Relaxed structures from a DFT study of an O vacancy near the interface of SiO2 on relaxed Si0.25Ge0.75(001)

They can include metastable forms and reference structures, such as a clean host or a free molecule. Learned potentials proposed many of the starting structures, and made any amorphous part.

A reaction's end (Ge70H6O72Si66), relaxed in HSE06:
214
Lattice="11.2212 0 0 0 11.2212 0 0.0683 0.5976 30.4881" pbc="T T T"
O 10.575 5.576 0.111
O 11.156 0.307 0.376
O 3.597 11.12 0.441
Ge 6.692 1.168 0.49
Ge 1.685 7.419 0.498
O 5.389 9.297 0.455
Si 4.815 4.836 0.726
Si 6.698 6.391 0.75
Si 0.985 1.484 0.808
Si 10.104 10.365 0.842
Si 9.641 4.503 0.894
Si 5.892 8.379 1.721
Si 2.781 0.378 1.812
Ge 5.687 2.933 1.918
Ge 2.923 5.816 1.887
Ge 8.355 0.185 2.032
Ge 0.119 8.64 1.976
Ge 11.066 3.039 2.104
Ge 8.327 5.752 2.342
Ge 4.19 1.606 3.326
Ge 1.472 4.402 3.338
Ge 4.315 7.27 3.293
Ge 7.062 9.818 3.329
Ge 1.603 10.03 3.318
Ge 9.881 7.272 3.435
Ge 9.724 1.596 3.517
Ge 7.024 4.183 3.589
Ge 0.053 0.135 4.747
Ge 5.601 11.305 4.688
Si 2.845 3.002 4.758
Ge 5.586 5.742 4.793
Ge 0.047 5.78 4.785
Si 2.932 8.626 4.752
Si 8.492 8.609 4.833
Si 8.451 2.936 4.992
Ge 1.454 1.59 6.137
Ge 1.491 7.221 6.127
Ge 7.011 1.48 6.192
Si 4.191 4.357 6.175
Si 9.875 4.375 6.205
Ge 7.083 7.158 6.151
Si 4.247 9.973 6.162
Si 9.873 9.976 6.173
Ge 5.65 8.587 7.539
Ge 2.862 0.152 7.553
Ge 0.044 2.978 7.57
Ge 5.603 2.953 7.556
Ge 2.836 5.765 7.566
Ge 8.48 5.755 7.59
Ge 0.044 8.589 7.564
Ge 8.478 11.336 7.583
Ge 4.221 1.572 9.023
Ge 9.857 1.568 8.992
Ge 7.066 4.319 8.992
Ge 1.451 4.353 9.008
Ge 4.242 7.187 8.974
Ge 9.857 7.188 9.019
Ge 7.07 9.939 9.002
Ge 1.472 9.963 9.007
Si 2.854 2.992 10.405
Si 8.486 2.951 10.388
Ge 5.627 5.745 10.377
Ge 11.241 5.73 10.423
Si 2.88 8.572 10.394
Si 8.449 8.574 10.4
Ge 0.037 11.367 10.413
Ge 5.654 11.359 10.41
Si 9.82 9.951 11.736
Ge 1.475 1.598 11.798
Ge 7.103 1.573 11.797
Si 9.828 4.315 11.781
Si 4.223 4.367 11.767
Ge 1.493 7.145 11.777
Ge 7.045 7.166 11.778
Si 4.259 9.938 11.765
Ge 5.664 3.041 13.137
Ge 11.203 8.541 13.074
Ge 2.917 11.362 13.143
Ge 11.25 2.994 13.215
Ge 2.885 5.724 13.245
Ge 8.425 5.699 13.155
Ge 5.606 8.55 13.211
Ge 8.495 11.329 13.201
Ge 1.416 9.931 14.422
Ge 4.358 1.583 14.549
Ge 9.86 7.082 14.524
Ge 9.849 1.579 14.631
Ge 7.109 9.872 14.62
Ge 1.468 4.331 14.708
Ge 6.976 4.435 14.684
Ge 4.211 7.181 14.725
Si 8.401 2.986 15.948
Ge 0.095 11.326 15.935
Si 2.907 2.857 15.997
Si 8.538 8.452 15.966
Si 2.684 8.591 15.951
Ge 5.772 11.361 15.99
Ge 11.252 5.808 16.091
Ge 5.641 5.887 16.266
Ge 3.753 10.424 17.008
Si 2.029 0.897 17.1
Si 10.32 9.501 17.112
Si 0.833 7.813 17.239
Si 7.2 1.552 17.355
Si 4.222 4.264 17.396
Ge 9.764 4.315 17.404
Si 7.28 7.236 17.6
H 10.677 3.314 18.132
O 8.396 0.914 18.317
O 4.051 7.393 18.345
Si 5.513 2.664 18.549
O 3.104 4.867 18.477
O 6.65 8.474 18.54
H 3.974 10.138 18.498
H 4.458 8.218 18.616
O 9.893 9.964 18.639
O 1.81 0.869 18.754
H 3.201 7.379 18.795
O 1.069 7.607 18.888
O 4.282 1.666 18.977
Si 8.665 5.789 18.977
Si 9.025 11.101 19.388
O 9.866 6.718 19.615
Si 2.866 1.59 19.746
O 0.741 5.157 19.682
Si 2.235 4.56 19.8
O 6.203 3.132 19.94
Si 0.229 6.675 19.93
Si 6.737 9.144 20.009
O 2.171 2.996 20.078
O 7.744 10.393 20.092
O 7.945 5.047 20.253
O 10.001 0.62 20.472
O 5.253 9.63 20.494
Si 6.658 4.319 20.913
O 5.459 5.389 21.009
O 3.195 0.901 21.149
O 2.857 5.227 21.12
O 7.222 8.003 21.059
O 3.959 7.531 21.343
O 0.531 7.148 21.442
Si 4.141 5.974 21.703
Si 4.462 8.995 21.774
Si 10.578 11.468 21.949
O 10.009 9.98 22.192
O 0.964 11.399 22.191
O 6.932 3.608 22.333
O 3.178 9.824 22.26
Si 2.571 11.324 22.388
Si 6.963 7.978 22.655
O 5.588 8.807 22.943
O 9.981 1.276 23.032
Si 0.471 6.914 23.037
O 6.862 6.457 23.161
O 4.167 5.767 23.305
O 10.972 5.515 23.381
O 8.175 8.62 23.45
Si 9.671 9.158 23.525
O 1.917 6.981 23.733
O 10.792 8.044 23.732
O 3.103 0.684 23.8
Si 6.597 3.074 23.824
O 5.228 2.227 23.955
O 7.744 2.025 24.25
Si 9.35 1.975 24.339
O 9.877 3.473 24.396
Si 3.175 6.302 24.469
Si 10.122 5.02 24.66
Si 7.148 5.907 24.662
Si 4.125 1.419 24.824
O 6.558 4.399 24.773
O 9.652 10.093 24.799
O 8.745 5.838 24.852
O 2.753 5.047 25.373
O 3.914 7.397 25.396
O 3.261 2.496 25.647
O 9.773 1.236 25.717
O 6.492 6.975 25.697
O 4.791 11.626 25.918
O 10.968 5.204 26.013
Si 10.211 10.934 26.013
O 0.603 10.808 26.099
Si 3.234 3.909 26.401
Si 5.162 7.612 26.406
O 5.209 9.185 26.805
O 4.662 4.253 27.062
Si 4.521 10.615 27.176
O 2.913 10.476 27.319
O 9.588 10.318 27.371
Si 1.428 11.048 27.475
O 2.214 3.835 27.622
Si 10.739 5.106 27.599
O 1.323 1.395 27.789
O 4.98 6.764 27.773
O 9.241 5.61 27.963
O 10.956 3.579 28.132
Si 5.237 5.221 28.212
O 6.801 4.822 28.328
O 0.599 6.102 28.289
Si 1.183 2.878 28.38
O 5.043 11.16 28.632
Si 10.324 9.763 28.698
O 0.661 10.24 28.65
O 10.371 8.167 28.866
Si 8.076 5.466 29.07
Si 0.192 7.088 29.511
O 4.531 5.02 29.65
H 7.455 2.32 29.738
O 7.547 6.859 29.754
O 1.557 2.836 29.941
O 9.525 10.387 29.946
O 8.665 4.498 30.249
Si 5.112 11.333 30.271
H 2.756 9.037 30.447

A reaction's end (Ge70H6O72Si66), relaxed in HSE06:
214
Lattice="11.2212 0 0 0 11.2212 0 0.0683 0.5976 30.4881" pbc="T T T"
O 10.528 5.583 0.113
O 11.133 0.335 0.37
O 3.574 11.129 0.45
Ge 6.67 1.177 0.513
Ge 1.651 7.418 0.488
O 5.356 9.297 0.483
Si 4.781 4.807 0.735
Si 6.662 6.374 0.736
Si 0.965 1.501 0.836
Si 10.087 10.385 0.842
Si 9.61 4.502 0.905
Si 5.869 8.364 1.729
Si 2.757 0.38 1.823
Ge 5.665 2.933 1.946
Ge 2.889 5.813 1.876
Ge 8.336 0.192 2.039
Ge 0.095 8.65 1.969
Ge 11.033 3.049 2.124
Ge 8.291 5.757 2.34
Ge 4.16 1.608 3.337
Ge 1.444 4.413 3.341
Ge 4.282 7.263 3.287
Ge 7.038 9.82 3.325
Ge 1.576 10.032 3.318
Ge 9.848 7.283 3.425
Ge 9.693 1.603 3.527
Ge 7 4.191 3.6
Ge 0.025 0.141 4.742
Si 2.903 8.627 4.746
Ge 5.574 11.307 4.686
Si 2.813 3.012 4.759
Ge 5.552 5.746 4.789
Ge 0.015 5.793 4.778
Si 8.464 8.619 4.828
Si 8.423 2.943 5
Ge 1.419 1.601 6.129
Ge 1.456 7.233 6.122
Ge 7.045 7.172 6.136
Ge 6.976 1.489 6.191
Si 4.157 4.369 6.172
Si 9.846 4.389 6.2
Si 4.214 9.979 6.152
Si 9.841 9.989 6.166
Ge 2.826 0.164 7.536
Ge 5.567 2.965 7.549
Ge 5.611 8.595 7.528
Ge 11.233 2.99 7.562
Ge 2.803 5.78 7.557
Ge 8.443 5.774 7.569
Ge 11.23 8.604 7.555
Ge 8.445 11.348 7.576
Ge 4.18 1.582 9.006
Ge 9.82 1.586 8.982
Ge 7.028 4.349 8.969
Ge 1.423 4.365 8.995
Ge 4.197 7.21 8.97
Ge 9.815 7.203 8.998
Ge 7.03 9.947 8.983
Ge 1.431 9.986 8.992
Si 2.823 3.003 10.393
Si 8.446 2.988 10.358
Ge 11.205 5.747 10.39
Ge 5.587 5.767 10.361
Si 2.827 8.6 10.384
Si 8.406 8.586 10.38
Ge 5.609 11.365 10.382
Ge 11.223 11.388 10.404
Ge 7.049 1.605 11.733
Si 4.188 4.387 11.748
Si 9.772 9.968 11.709
Ge 1.44 1.621 11.792
Si 9.803 4.34 11.751
Ge 1.429 7.17 11.754
Ge 6.998 7.189 11.767
Si 4.21 9.963 11.752
Ge 5.626 3.044 13.107
Ge 8.401 5.72 13.118
Ge 11.128 8.548 13.065
Ge 2.881 11.391 13.145
Ge 8.448 11.389 13.123
Ge 11.216 3.029 13.199
Ge 2.83 5.751 13.199
Ge 5.548 8.571 13.196
Ge 1.356 9.945 14.385
Ge 9.762 7.116 14.543
Ge 7.035 9.987 14.529
Ge 4.298 1.65 14.56
Ge 9.81 1.592 14.581
Ge 7.014 4.385 14.621
Ge 1.415 4.396 14.691
Ge 4.161 7.165 14.694
Si 2.625 8.611 15.906
Si 8.436 8.593 15.889
Ge 0.043 11.354 15.883
Si 2.835 2.926 16.009
Si 8.422 2.974 15.962
Ge 5.718 11.425 15.986
Ge 5.665 5.789 16.122
Ge 11.199 5.858 16.101
Ge 3.651 10.487 16.934
Si 1.946 0.951 17.069
Si 10.263 9.548 17.066
Si 0.777 7.873 17.237
Si 6.753 7.679 17.304
Si 7.205 1.565 17.382
Ge 9.942 4.159 17.415
Si 4.257 4.284 17.36
O 5.242 8.334 17.354
H 10.999 3.128 17.85
H 5.043 8.853 18.141
O 8.387 0.947 18.379
O 3.329 5.159 18.443
H 7.792 5.992 18.366
H 3.818 10.178 18.438
Si 5.49 2.644 18.56
O 9.917 10.018 18.605
O 1.78 0.875 18.733
O 7.261 8.219 18.776
O 0.924 7.751 18.893
O 4.321 1.556 18.954
Si 8.881 5.381 19.178
Si 9.081 11.133 19.414
O 0.928 5.273 19.63
Si 2.869 1.626 19.666
O 2.302 3.115 19.729
Si 2.423 4.693 19.703
O 9.899 6.532 19.723
O 6.084 3.151 19.982
Si 0.272 6.715 19.95
Si 7.023 9.036 20.131
O 7.861 10.402 20.184
O 5.456 9.445 20.393
O 10.088 0.618 20.49
O 8.151 4.688 20.462
Si 6.702 4.211 21.007
O 3.057 5.132 21.108
O 5.668 5.451 21.096
O 3.057 1.106 21.167
O 4.031 7.499 21.341
O 7.478 8.019 21.297
O 0.587 7.157 21.47
Si 4.276 5.957 21.728
Si 4.573 8.973 21.686
O 3.318 9.906 22.034
Si 10.602 11.421 21.98
O 9.938 9.966 22.221
O 0.983 11.263 22.232
Si 2.601 11.331 22.338
O 6.86 3.47 22.418
Si 7.02 8.012 22.838
O 5.621 8.845 22.938
O 10.033 1.26 23.051
Si 0.503 6.925 23.065
O 4.218 5.753 23.327
O 6.857 6.492 23.323
O 10.997 5.532 23.417
Si 9.688 9.174 23.597
O 10.814 8.054 23.748
O 8.176 8.664 23.721
O 3.143 0.61 23.781
O 1.954 6.973 23.761
Si 6.616 2.997 23.936
O 5.246 2.168 24.095
O 7.78 1.949 24.326
O 9.842 3.488 24.324
Si 9.392 1.965 24.352
Si 3.211 6.272 24.483
Si 10.139 5.007 24.678
Si 7.178 5.872 24.783
O 9.807 10.171 24.812
Si 4.097 1.343 24.872
O 6.622 4.348 24.851
O 8.78 5.84 24.928
O 2.785 4.996 25.359
O 3.951 7.354 25.427
O 9.886 1.299 25.746
O 3.201 2.42 25.669
O 6.514 6.895 25.859
O 10.984 5.105 26.04
O 4.733 11.536 25.967
Si 10.302 10.993 26.057
O 0.685 10.843 26.19
Si 3.215 3.85 26.402
Si 5.155 7.548 26.495
O 5.212 9.118 26.901
O 4.647 4.165 27.078
Si 4.522 10.553 27.252
O 9.622 10.366 27.384
O 2.927 10.394 27.466
O 2.186 3.829 27.62
Si 10.724 5.053 27.624
Si 1.466 11.028 27.595
O 4.897 6.682 27.837
O 1.397 1.371 27.929
O 9.217 5.552 27.966
O 10.953 3.538 28.189
Si 5.199 5.137 28.24
O 6.772 4.775 28.345
O 0.561 6.084 28.299
Si 1.198 2.876 28.44
Si 10.306 9.766 28.719
O 0.649 10.219 28.732
O 5.076 11.157 28.668
O 10.331 8.164 28.852
Si 8.049 5.431 29.075
Si 0.15 7.085 29.508
H 7.416 2.322 29.749
O 4.503 4.913 29.68
O 7.518 6.832 29.744
O 1.568 2.896 30.002
O 9.493 10.388 29.959
O 8.639 4.479 30.267
Si 5.101 11.338 30.306
H 2.73 9.025 30.437
